Relaxed structures: Fm-3m Mg2Si(111) on P63mc BeO(10-10)

2 cells of Mg2Si(111) on 3 of BeO(10-10), with [10-1] along [0001]; the film is strained by +4.2% and −2.3% in the plane and −0.2% along its normal. The learned potential PET-MAD placed the film on the substrate, for up to three pairs of terminations. DFT then relaxed up to 6 Å on each side of the interface, with the rest of the substrate held and the rest of the film rigid, and the same atoms of each slab alone.

The strained slab of Fm-3m Mg2Si(111) alone (28 Mg and 14 Si atoms), relaxed in r2SCAN+rVV10:
42
Lattice="0 4.3662 0 -8.0661 0 0 0 0 38.4" pbc="T T F"
Mg -1.416 1.558 7.574
Mg -5.453 3.739 7.574
Si -6.803 1.555 8.24
Si -2.77 3.739 8.237
Mg -4.099 1.555 9.235
Mg -0.065 3.738 9.234
Mg -6.755 1.556 11.005
Mg -2.721 3.74 11.003
Si -4.072 1.558 11.941
Si -0.041 3.74 11.94
Mg -1.395 1.557 12.829
Mg -5.428 3.74 12.829
Mg -4.065 1.557 14.65
Mg -0.032 3.74 14.65
Si -1.385 1.557 15.56
Si -5.418 3.74 15.56
Mg -6.773 1.557 16.472
Mg -2.74 3.74 16.472
Mg -1.376 1.557 18.293
Mg -5.409 3.74 18.293
Si -6.762 1.557 19.203
Si -2.729 3.74 19.203
Mg -4.084 1.557 20.115
Mg -0.051 3.74 20.115
Mg -6.754 1.557 21.936
Mg -2.72 3.74 21.936
Si -4.074 1.557 22.846
Si -0.041 3.74 22.846
Mg -1.395 1.557 23.758
Mg -5.428 3.74 23.758
Mg -4.065 1.557 25.578
Mg -0.032 3.74 25.578
Si -1.386 1.558 26.47
Si -5.419 3.741 26.47
Mg -6.771 1.557 27.404
Mg -2.738 3.74 27.404
Mg -1.359 1.555 29.174
Mg -5.392 3.738 29.174
Si -6.726 1.555 30.168
Si -2.693 3.738 30.168
Mg -4.046 1.556 30.826
Mg -0.013 3.739 30.826
